Relaxed crystal structures

Na5NiO2(CO3) (Pmm2), relaxed in r2SCAN:
{"group": "Pmm2", "cell": {"a": 4.419, "b": 8.304, "c": 4.809}, "sites": [["Na", "1a", 0, 0, 0], ["Na", "2g", 0, 0.2813, 0.4588], ["Na", "2h", 0.5, 0.2559, 0.9664], ["Ni", "1b", 0, 0.5, 0.9566], ["C", "1c", 0.5, 0, 0.5348], ["O", "1c", 0.5, 0, 0.8027], ["O", "2g", 0, 0.2884, 0.9564], ["O", "2h", 0.5, 0.1357, 0.4035]]}

Na5NiO4 (Pmmn), relaxed in r2SCAN:
{"group": "Pmmn", "origin": 1, "cell": {"a": 7.277, "b": 7.054, "c": 5.404}, "sites": [["Ni", "2a", 0, 0, 0.2176], ["Na", "2b", 0, 0.5, 0.1787], ["Na", "8g", 0.3057, 0.26, 0.2584], ["O", "4e", 0, 0.2241, 0.4049], ["O", "4f", 0.2186, 0, 0.028]]}

Na4NiO4 (P42/nmc), relaxed in r2SCAN:
{"group": "P4_2/nmc", "origin": 1, "cell": {"a": 7.239, "c": 5.259}, "sites": [["Ni", "2a", 0, 0, 0], ["Na", "8f", 0.286, 0.286, 0], ["O", "8g", 0, 0.2145, 0.1672]]}

Na4NiO4 (P42/nmc), relaxed in r2SCAN:
{"group": "P4_2/nmc", "origin": 1, "cell": {"a": 7.14, "c": 5.522}, "sites": [["Ni", "2a", 0, 0, 0], ["Na", "8f", 0.2824, 0.2824, 0], ["O", "8g", 0, 0.2051, 0.1925]]}

Na4NiO4 (P-421c), relaxed in r2SCAN:
{"group": "P-42_1c", "cell": {"a": 6.39, "c": 5.612}, "sites": [["Ni", "2a", 0, 0, 0], ["Na", "8e", 0.4138, 0.2013, 0.9614], ["O", "8e", 0.0806, 0.2244, 0.1763]]}

Na4NiO4 (Cmcm), relaxed in r2SCAN:
{"group": "Cmcm", "cell": {"a": 8.642, "b": 8.597, "c": 6.611}, "sites": [["Ni", "4c", 0, 0.3299, 0.25], ["Na", "8e", 0.1612, 0, 0], ["Na", "8g", 0.3448, 0.2069, 0.25], ["O", "8f", 0, 0.2073, 0.0221], ["O", "8g", 0.1794, 0.4339, 0.25]]}

Na4NiO4 (P-1), relaxed in r2SCAN:
{"group": "P-1", "cell": {"a": 5.68, "b": 5.63, "c": 8.679, "alpha": 85.57, "beta": 69.66, "gamma": 68.11}, "sites": [["Ni", "2i", 0.107, 0.2162, 0.2447], ["Na", "2i", 0.7386, 0.7405, 0.1789], ["Na", "2i", 0.2811, 0.7573, -0.019], ["Na", "2i", 0.0537, 0.7404, 0.3969], ["Na", "2i", 0.5538, 0.2311, 0.4285], ["O", "2i", 0.8231, 0.475, 0.386], ["O", "2i", 0.3099, 0.0179, 0.3594], ["O", "2i", 0.9396, 0.0241, 0.1964], ["O", "2i", 0.2654, 0.3626, 0.0721]]}

Na3NiO4 (Pmn21), relaxed in r2SCAN:
{"group": "Pmn2_1", "cell": {"a": 8.931, "b": 4.711, "c": 4.714}, "sites": [["Na", "4b", 0.25, 0.2475, 0.986], ["Na", "2a", 0.5, 0.7274, 1.0052], ["Ni", "2a", 0, 0.8159, 0.0522], ["O", "4b", 0.1849, 0.7342, 0.9708], ["O", "2a", 0, 0.1777, 1.0064], ["O", "2a", 0.5, 0.2264, 0.9139]]}

Na3NiO4 (Pmn21), relaxed in r2SCAN:
{"group": "Pmn2_1", "cell": {"a": 7.042, "b": 6.122, "c": 5.533}, "sites": [["Na", "4b", 0.2442, 0.3264, 0.986], ["Na", "2a", 0.5, 0.8491, 0.9833], ["Ni", "2a", 0, 0.8232, -0.004], ["O", "4b", 0.2075, 0.688, 0.8959], ["O", "2a", 0, 0.0968, 0.8975], ["O", "2a", 0.5, 0.1817, 0.8129]]}

Na6Ni3O10 (C2/m), relaxed in r2SCAN:
{"group": "C2/m", "cell": {"a": 5.305, "b": 14.517, "c": 5.605, "beta": 107.3}, "sites": [["Ni", "2a", 0, 0, 0], ["Ni", "4g", 0, 0.2014, 0], ["Na", "4g", 0, 0.4003, 0], ["Na", "4h", 0, 0.1059, 0.5], ["Na", "4h", 0, 0.3171, 0.5], ["O", "4i", 0.1948, 0, 0.7971], ["O", "8j", 0.8134, 0.1031, 0.8137], ["O", "8j", 0.2405, 0.2143, 0.8025]]}

Na4NiO4 (P-1), relaxed in r2SCAN:
{"group": "P-1", "cell": {"a": 5.698, "b": 5.696, "c": 7.988, "alpha": 88.07, "beta": 72.47, "gamma": 70.11}, "sites": [["Ni", "2i", 0.0905, 0.2235, 0.2511], ["Na", "2i", 0.768, 0.7183, 0.1564], ["Na", "2i", 0.308, 0.7756, 0.9851], ["Na", "2i", 0.0995, 0.7094, 0.3659], ["Na", "2i", 0.5434, 0.2259, 0.4302], ["O", "2i", 0.8099, 0.4689, 0.3837], ["O", "2i", 0.3491, -0.0092, 0.3068], ["O", "2i", 0.9273, 0.0302, 0.2051], ["O", "2i", 0.2474, 0.4165, 0.1149]]}
